Relaxed structures: Pnma Ca2Ge(100) on R-3m Ba2PCl(10-14)

1 cell of Ca2Ge(100) on 1 of Ba2PCl(10-14), with [010] along [1-210]; the film is strained by +1.9% and −3.7% in the plane and +0.7% along its normal. The learned potential PET-MAD placed the film on the substrate, for up to three pairs of terminations. DFT then relaxed up to 6 Å on each side of the interface, with the rest of the substrate held and the rest of the film rigid, and the same atoms of each slab alone.

The interface (14 Ba, 24 Ca, 7 Cl, 12 Ge and 7 P atoms), relaxed in r2SCAN+rVV10:
64
Lattice="4.6446 0 0 0 9.1735 0 0 0 57.6" pbc="T T F"
Ba 2.32 2.247 6.786
P 4.64 4.255 6.906
Cl 0.004 8.939 6.889
Ba 2.319 6.428 6.963
Ba 4.641 4.469 10.002
Cl 2.324 2.025 10.051
P 2.32 6.609 10.089
Ba 0 8.75 10.201
Ba 2.322 6.79 13.266
Cl 0 4.354 13.369
P 0 8.941 13.369
Ba 2.322 1.918 13.471
Ba 0 9.142 16.529
P 2.322 2.119 16.632
Cl 2.322 6.706 16.632
Ba 0 4.269 16.735
Ba 2.322 2.32 19.792
P 0 4.47 19.895
Cl 0 9.057 19.895
Ba 2.322 6.621 19.998
Ba 4.643 4.628 23.026
P 2.32 6.824 23.137
Cl 2.32 2.208 23.198
Ba 4.643 9 23.32
Ba 2.32 6.891 26.238
Cl 0.003 4.329 26.334
P 4.642 8.996 26.527
Ba 2.317 1.901 27.244
Ca 4.643 4.978 28.989
Ca 4.642 8.537 29.273
Ge 2.32 6.611 30.131
Ge 4.643 2.17 30.293
Ca 2.321 3.706 31.137
Ca 2.321 0.127 31.924
Ca 4.643 6.116 32.371
Ca 4.643 2.441 33.387
Ge 2.322 4.149 34.142
Ge 4.643 8.723 34.14
Ca 2.32 7.049 34.848
Ca 2.321 1.471 35.875
Ca 0.002 4.77 36.187
Ca 4.644 8.367 37.214
Ge 2.321 6.698 37.916
Ge 0 2.108 37.977
Ca 2.324 3.783 38.681
Ca 2.323 0.188 39.71
Ca 4.642 6.063 40.018
Ca 0 2.467 41.047
Ge 2.322 4.134 41.758
Ge 4.643 8.723 41.808
Ca 2.32 7.049 42.515
Ca 2.321 1.471 43.543
Ca 0.002 4.77 43.854
Ca 4.644 8.367 44.882
Ge 0 2.108 45.645
Ge 2.321 6.698 45.584
Ca 2.324 3.804 46.306
Ca 2.324 0.185 47.389
Ca 0 6.089 47.767
Ca 0.002 2.625 48.633
Ge 2.325 4.211 49.307
Ge 4.639 8.857 49.745
Ca 2.314 6.92 50.416
Ca 2.318 1.436 50.865

The strained slab of Pnma Ca2Ge(100) alone (24 Ca and 12 Ge atoms), relaxed in r2SCAN+rVV10:
36
Lattice="4.6446 0 0 0 9.1735 0 0 0 35.84" pbc="T T F"
Ca 4.643 4.854 6.919
Ca 4.643 8.542 7.326
Ge 2.321 6.592 8.062
Ge 0 2.065 8.484
Ca 2.322 3.646 9.125
Ca 2.322 0.162 9.978
Ca 4.644 6.092 10.397
Ca 0 2.451 11.46
Ge 2.323 4.183 12.163
Ge 0 8.729 12.185
Ca 2.321 7.055 12.893
Ca 2.322 1.477 13.921
Ca 0.003 4.776 14.232
Ca 0.001 8.372 15.259
Ge 0.001 2.114 16.023
Ge 2.322 6.704 15.962
Ca 2.325 3.789 16.726
Ca 2.324 0.194 17.756
Ca 4.643 6.069 18.064
Ca 0.001 2.473 19.093
Ge 2.323 4.14 19.804
Ge 0 8.729 19.853
Ca 2.321 7.055 20.561
Ca 2.322 1.477 21.588
Ca 0.003 4.776 21.9
Ca 0.001 8.372 22.927
Ge 2.322 6.704 23.63
Ge 0.001 2.114 23.691
Ca 2.325 3.81 24.352
Ca 2.325 0.19 25.434
Ca 0.002 6.095 25.812
Ca 0.003 2.631 26.679
Ge 2.326 4.217 27.352
Ge 4.64 8.863 27.791
Ca 2.315 6.925 28.461
Ca 2.319 1.442 28.91
